Relaxed structures from a DFT study of the step AsH3(g) → AsH2* + H* (at the two atoms of one dimer (bare Ge and bare Ge)) on otherwise H-covered Si(001)-2×1

They can include metastable forms, forms that only their symmetry keeps from distorting, and reference structures, such as a clean host or a free molecule. Many lattices were held, and may come from another functional. Learned potentials proposed many of the starting structures, and made any amorphous part.

A slab (1 As, 2 Ge, 49 H and 110 Si atoms), relaxed in r2SCAN+rVV10 with the first 64 atoms held:
162
Lattice="15.3748 0 0 0 15.3748 0 0 0 22" pbc="T T F"
H 1.922 0.789 4.75
H 5.766 0.789 4.75
H 9.609 0.789 4.75
H 13.453 0.789 4.75
H 1.922 3.055 4.75
H 5.766 3.055 4.75
H 9.609 3.055 4.75
H 13.453 3.055 4.75
H 1.922 4.633 4.75
H 5.766 4.633 4.75
H 9.609 4.633 4.75
H 13.453 4.633 4.75
H 1.922 6.899 4.75
H 5.766 6.899 4.75
H 9.609 6.899 4.75
H 13.453 6.899 4.75
H 1.922 8.476 4.75
H 5.766 8.476 4.75
H 9.609 8.476 4.75
H 13.453 8.476 4.75
H 1.922 10.742 4.75
H 5.766 10.742 4.75
H 9.609 10.742 4.75
H 13.453 10.742 4.75
H 1.922 12.32 4.75
H 5.766 12.32 4.75
H 9.609 12.32 4.75
H 13.453 12.32 4.75
H 1.922 14.586 4.75
H 5.766 14.586 4.75
H 9.609 14.586 4.75
H 13.453 14.586 4.75
Si 1.922 1.922 5.718
Si 5.766 1.922 5.718
Si 9.609 1.922 5.718
Si 13.453 1.922 5.718
Si 1.922 5.766 5.718
Si 5.766 5.766 5.718
Si 9.609 5.766 5.718
Si 13.453 5.766 5.718
Si 1.922 9.609 5.718
Si 5.766 9.609 5.718
Si 9.609 9.609 5.718
Si 13.453 9.609 5.718
Si 1.922 13.453 5.718
Si 5.766 13.453 5.718
Si 9.609 13.453 5.718
Si 13.453 13.453 5.718
Si 0 1.922 7.077
Si 3.844 1.922 7.077
Si 7.687 1.922 7.077
Si 11.531 1.922 7.077
Si 0 5.766 7.077
Si 3.844 5.766 7.077
Si 7.687 5.766 7.077
Si 11.531 5.766 7.077
Si 0 9.609 7.077
Si 3.844 9.609 7.077
Si 7.687 9.609 7.077
Si 11.531 9.609 7.077
Si 0 13.453 7.077
Si 3.844 13.453 7.077
Si 7.687 13.453 7.077
Si 11.531 13.453 7.077
Si 3.876 0 8.432
Si 7.654 0 8.432
Si 11.565 0 8.432
Si 15.342 0 8.433
Si 3.876 3.843 8.431
Si 7.655 3.843 8.433
Si 11.564 3.843 8.432
Si 15.343 3.843 8.432
Si 3.877 7.687 8.434
Si 7.656 7.687 8.435
Si 11.562 7.687 8.435
Si 15.341 7.687 8.434
Si 3.875 11.532 8.431
Si 7.655 11.531 8.433
Si 11.564 11.532 8.432
Si 15.343 11.532 8.432
Si 1.922 0 9.706
Si 9.609 0 9.703
Si 1.922 3.843 9.706
Si 9.61 3.843 9.705
Si 1.922 7.687 9.706
Si 9.609 7.688 9.712
Si 1.922 11.531 9.706
Si 9.61 11.532 9.705
Si 5.764 0 9.872
Si 13.453 0 9.873
Si 5.763 3.841 9.871
Si 13.455 3.84 9.87
Si 5.767 7.687 9.876
Si 13.451 7.687 9.876
Si 5.763 11.534 9.871
Si 13.455 11.534 9.87
Si 1.922 1.922 11.019
Si 9.609 1.92 11.017
Si 1.922 5.765 11.02
Si 9.611 5.763 11.023
Si 1.922 9.609 11.02
Si 9.61 9.613 11.023
Si 1.922 13.453 11.019
Si 9.609 13.454 11.017
Si 5.764 1.921 11.274
Si 13.453 1.921 11.274
Si 5.762 5.761 11.272
Si 13.456 5.759 11.271
Si 5.76 9.614 11.272
Si 13.455 9.615 11.272
Si 5.764 13.454 11.273
Si 13.453 13.454 11.274
Si 0.11 1.921 12.512
Si 3.734 1.922 12.512
Si 7.797 1.916 12.509
Si 11.421 1.915 12.51
Si 7.792 5.738 12.503
Si 11.429 5.735 12.507
Si 0.11 5.763 12.511
Si 3.733 5.764 12.514
Si 0.109 9.611 12.511
Si 3.733 9.61 12.515
Si 7.79 9.64 12.502
Si 11.427 9.638 12.508
Si 0.11 13.453 12.512
Si 3.734 13.453 12.512
Si 7.797 13.46 12.508
Si 11.421 13.459 12.51
Si 0.718 0 13.729
Si 3.125 0 13.729
Si 8.405 0 13.728
Si 10.812 0 13.729
Si 0.718 3.843 13.73
Si 3.125 3.843 13.731
Si 8.404 3.829 13.732
Si 10.812 3.828 13.733
Si 0.712 7.687 13.726
Si 3.119 7.687 13.728
Si 0.718 11.532 13.73
Si 3.125 11.532 13.731
Si 8.403 11.547 13.73
Si 10.811 11.547 13.733
Ge 8.357 7.689 13.772
Ge 10.853 7.686 13.763
H 0.184 -0.001 15.123
H 3.659 0 15.123
H 7.868 -0.001 15.121
H 11.348 0 15.122
H 0.183 3.843 15.123
H 3.66 3.843 15.124
H 7.865 3.83 15.123
H 11.349 3.831 15.125
H 0.18 7.686 15.12
H 3.64 7.686 15.127
H 0.183 11.531 15.123
H 3.66 11.532 15.125
H 7.864 11.549 15.122
H 11.347 11.545 15.126
H 11.402 7.687 15.203
H 6.11 7.943 15.618
As 7.517 7.565 16.062
H 7.862 9.025 16.324

A slab (1 As, 2 Ge, 49 H and 110 Si atoms), relaxed in rev-vdW-DF2 with the first 64 atoms held:
162
Lattice="15.3748 0 0 0 15.3748 0 0 0 22" pbc="T T F"
H 1.922 0.789 4.75
H 5.766 0.789 4.75
H 9.609 0.789 4.75
H 13.453 0.789 4.75
H 1.922 3.055 4.75
H 5.766 3.055 4.75
H 9.609 3.055 4.75
H 13.453 3.055 4.75
H 1.922 4.633 4.75
H 5.766 4.633 4.75
H 9.609 4.633 4.75
H 13.453 4.633 4.75
H 1.922 6.899 4.75
H 5.766 6.899 4.75
H 9.609 6.899 4.75
H 13.453 6.899 4.75
H 1.922 8.476 4.75
H 5.766 8.476 4.75
H 9.609 8.476 4.75
H 13.453 8.476 4.75
H 1.922 10.742 4.75
H 5.766 10.742 4.75
H 9.609 10.742 4.75
H 13.453 10.742 4.75
H 1.922 12.32 4.75
H 5.766 12.32 4.75
H 9.609 12.32 4.75
H 13.453 12.32 4.75
H 1.922 14.586 4.75
H 5.766 14.586 4.75
H 9.609 14.586 4.75
H 13.453 14.586 4.75
Si 1.922 1.922 5.718
Si 5.766 1.922 5.718
Si 9.609 1.922 5.718
Si 13.453 1.922 5.718
Si 1.922 5.766 5.718
Si 5.766 5.766 5.718
Si 9.609 5.766 5.718
Si 13.453 5.766 5.718
Si 1.922 9.609 5.718
Si 5.766 9.609 5.718
Si 9.609 9.609 5.718
Si 13.453 9.609 5.718
Si 1.922 13.453 5.718
Si 5.766 13.453 5.718
Si 9.609 13.453 5.718
Si 13.453 13.453 5.718
Si 0 1.922 7.077
Si 3.844 1.922 7.077
Si 7.687 1.922 7.077
Si 11.531 1.922 7.077
Si 0 5.766 7.077
Si 3.844 5.766 7.077
Si 7.687 5.766 7.077
Si 11.531 5.766 7.077
Si 0 9.609 7.077
Si 3.844 9.609 7.077
Si 7.687 9.609 7.077
Si 11.531 9.609 7.077
Si 0 13.453 7.077
Si 3.844 13.453 7.077
Si 7.687 13.453 7.077
Si 11.531 13.453 7.077
Si 3.876 0 8.443
Si 7.654 0 8.443
Si 11.565 0 8.443
Si 15.342 0 8.443
Si 3.876 3.843 8.442
Si 7.655 3.844 8.444
Si 11.564 3.843 8.443
Si 15.343 3.843 8.442
Si 3.878 7.687 8.445
Si 7.657 7.687 8.447
Si 11.562 7.687 8.446
Si 15.34 7.687 8.445
Si 3.876 11.532 8.442
Si 7.655 11.531 8.444
Si 11.564 11.531 8.443
Si 15.343 11.532 8.442
Si 1.922 0 9.726
Si 9.609 0 9.724
Si 1.922 3.843 9.726
Si 9.61 3.845 9.728
Si 1.922 7.687 9.726
Si 9.61 7.687 9.736
Si 1.922 11.531 9.726
Si 9.61 11.53 9.728
Si 5.765 0 9.89
Si 13.454 0 9.891
Si 5.764 3.842 9.889
Si 13.455 3.84 9.887
Si 5.768 7.687 9.895
Si 13.45 7.687 9.895
Si 5.763 11.533 9.889
Si 13.455 11.534 9.888
Si 9.609 1.921 11.049
Si 9.61 13.454 11.048
Si 1.922 1.922 11.051
Si 1.922 5.765 11.05
Si 9.612 5.763 11.059
Si 1.922 9.609 11.051
Si 9.611 9.611 11.06
Si 1.922 13.453 11.051
Si 5.765 1.921 11.299
Si 13.453 1.921 11.3
Si 5.763 5.761 11.299
Si 13.456 5.759 11.297
Si 5.762 9.614 11.299
Si 13.455 9.615 11.298
Si 5.764 13.454 11.299
Si 13.453 13.453 11.3
Si 7.794 1.916 12.548
Si 11.424 1.915 12.549
Si 7.79 5.739 12.548
Si 0.107 5.763 12.55
Si 0.106 9.611 12.55
Si 7.787 9.639 12.547
Si 7.794 13.46 12.547
Si 11.424 13.459 12.549
Si 0.107 1.922 12.551
Si 3.737 1.922 12.552
Si 11.433 5.735 12.551
Si 3.736 5.765 12.553
Si 3.735 9.61 12.554
Si 11.432 9.637 12.553
Si 0.107 13.453 12.551
Si 3.737 13.453 12.552
Si 0.713 0 13.782
Si 3.13 0 13.783
Si 8.4 0 13.782
Si 10.816 0 13.782
Si 0.714 3.843 13.783
Si 3.13 3.843 13.783
Si 8.4 3.828 13.786
Si 10.817 3.826 13.788
Si 0.707 7.687 13.778
Si 3.122 7.687 13.78
Ge 8.35 7.689 13.843
Ge 10.865 7.685 13.83
Si 0.713 11.531 13.783
Si 3.13 11.532 13.784
Si 8.399 11.548 13.785
Si 10.816 11.548 13.788
H 0.167 -0.001 15.185
H 3.676 0 15.186
H 7.852 -0.001 15.184
H 11.364 0 15.184
H 0.167 3.843 15.185
H 3.677 3.844 15.186
H 7.85 3.827 15.188
H 11.365 3.827 15.19
H 0.163 7.686 15.182
H 3.656 7.687 15.188
H 0.166 11.531 15.186
H 3.677 11.532 15.187
H 11.363 11.547 15.19
H 7.85 11.551 15.187
H 11.433 7.686 15.278
H 6.078 7.928 15.696
As 7.5 7.563 16.156
H 7.828 9.044 16.4

A slab (1 As, 2 Ge, 49 H and 110 Si atoms), relaxed in PBEsol with the first 64 atoms held:
162
Lattice="15.3748 0 0 0 15.3748 0 0 0 22" pbc="T T F"
H 1.922 0.789 4.75
H 5.766 0.789 4.75
H 9.609 0.789 4.75
H 13.453 0.789 4.75
H 1.922 3.055 4.75
H 5.766 3.055 4.75
H 9.609 3.055 4.75
H 13.453 3.055 4.75
H 1.922 4.633 4.75
H 5.766 4.633 4.75
H 9.609 4.633 4.75
H 13.453 4.633 4.75
H 1.922 6.899 4.75
H 5.766 6.899 4.75
H 9.609 6.899 4.75
H 13.453 6.899 4.75
H 1.922 8.476 4.75
H 5.766 8.476 4.75
H 9.609 8.476 4.75
H 13.453 8.476 4.75
H 1.922 10.742 4.75
H 5.766 10.742 4.75
H 9.609 10.742 4.75
H 13.453 10.742 4.75
H 1.922 12.32 4.75
H 5.766 12.32 4.75
H 9.609 12.32 4.75
H 13.453 12.32 4.75
H 1.922 14.586 4.75
H 5.766 14.586 4.75
H 9.609 14.586 4.75
H 13.453 14.586 4.75
Si 1.922 1.922 5.718
Si 5.766 1.922 5.718
Si 9.609 1.922 5.718
Si 13.453 1.922 5.718
Si 1.922 5.766 5.718
Si 5.766 5.766 5.718
Si 9.609 5.766 5.718
Si 13.453 5.766 5.718
Si 1.922 9.609 5.718
Si 5.766 9.609 5.718
Si 9.609 9.609 5.718
Si 13.453 9.609 5.718
Si 1.922 13.453 5.718
Si 5.766 13.453 5.718
Si 9.609 13.453 5.718
Si 13.453 13.453 5.718
Si 0 1.922 7.077
Si 3.844 1.922 7.077
Si 7.687 1.922 7.077
Si 11.531 1.922 7.077
Si 0 5.766 7.077
Si 3.844 5.766 7.077
Si 7.687 5.766 7.077
Si 11.531 5.766 7.077
Si 0 9.609 7.077
Si 3.844 9.609 7.077
Si 7.687 9.609 7.077
Si 11.531 9.609 7.077
Si 0 13.453 7.077
Si 3.844 13.453 7.077
Si 7.687 13.453 7.077
Si 11.531 13.453 7.077
Si 3.878 0 8.433
Si 7.652 0 8.432
Si 11.566 0 8.432
Si 15.341 0 8.433
Si 3.878 3.843 8.432
Si 7.654 3.844 8.433
Si 11.566 3.843 8.433
Si 15.341 3.843 8.432
Si 3.879 7.687 8.434
Si 7.654 7.687 8.435
Si 11.565 7.687 8.435
Si 15.339 7.687 8.434
Si 3.877 11.532 8.431
Si 7.654 11.531 8.433
Si 11.566 11.531 8.433
Si 15.341 11.532 8.432
Si 1.922 0 9.705
Si 9.609 -0.001 9.703
Si 1.922 3.843 9.705
Si 9.61 3.844 9.707
Si 1.922 7.687 9.705
Si 9.61 7.687 9.711
Si 1.922 11.531 9.705
Si 9.61 11.531 9.706
Si 5.765 0 9.874
Si 13.454 0 9.874
Si 5.765 3.842 9.872
Si 13.454 3.841 9.873
Si 5.767 7.687 9.877
Si 13.451 7.687 9.877
Si 5.764 11.534 9.871
Si 13.454 11.533 9.873
Si 1.922 1.922 11.021
Si 9.609 1.92 11.019
Si 1.922 5.765 11.021
Si 9.611 5.765 11.027
Si 1.922 9.609 11.021
Si 9.611 9.61 11.026
Si 1.922 13.453 11.021
Si 9.609 13.454 11.02
Si 5.765 1.921 11.273
Si 13.454 1.921 11.273
Si 5.764 5.761 11.273
Si 13.456 5.761 11.273
Si 5.762 9.615 11.27
Si 13.455 9.613 11.273
Si 5.765 13.454 11.273
Si 13.454 13.453 11.273
Si 0.109 1.922 12.511
Si 3.735 1.921 12.511
Si 7.795 1.915 12.509
Si 11.423 1.914 12.508
Si 7.792 5.741 12.508
Si 11.429 5.74 12.511
Si 0.11 5.764 12.511
Si 3.736 5.764 12.511
Si 0.109 9.61 12.511
Si 3.735 9.611 12.51
Si 7.789 9.635 12.503
Si 11.428 9.633 12.511
Si 0.108 13.453 12.511
Si 3.735 13.453 12.511
Si 7.795 13.459 12.51
Si 11.423 13.459 12.509
Si 0.722 0 13.725
Si 3.122 0 13.725
Si 8.409 0 13.726
Si 10.809 -0.001 13.725
Si 0.722 3.843 13.726
Si 3.122 3.842 13.725
Si 8.409 3.828 13.726
Si 10.809 3.827 13.727
Si 0.722 7.687 13.723
Si 3.123 7.688 13.721
Si 0.722 11.532 13.725
Si 3.122 11.532 13.726
Si 8.409 11.544 13.725
Si 10.809 11.546 13.727
Ge 8.353 7.691 13.785
Ge 10.845 7.686 13.77
H 0.19 -0.001 15.134
H 3.654 0 15.133
H 7.875 0 15.134
H 11.344 0 15.133
H 0.19 3.843 15.135
H 3.656 3.843 15.134
H 7.875 3.831 15.135
H 11.344 3.828 15.135
H 0.191 7.687 15.133
H 3.66 7.689 15.13
H 0.189 11.531 15.134
H 3.655 11.531 15.134
H 7.875 11.536 15.135
H 11.342 11.545 15.136
H 11.398 7.687 15.215
H 6.081 7.792 15.612
As 7.527 7.592 16.085
H 7.705 9.107 16.245
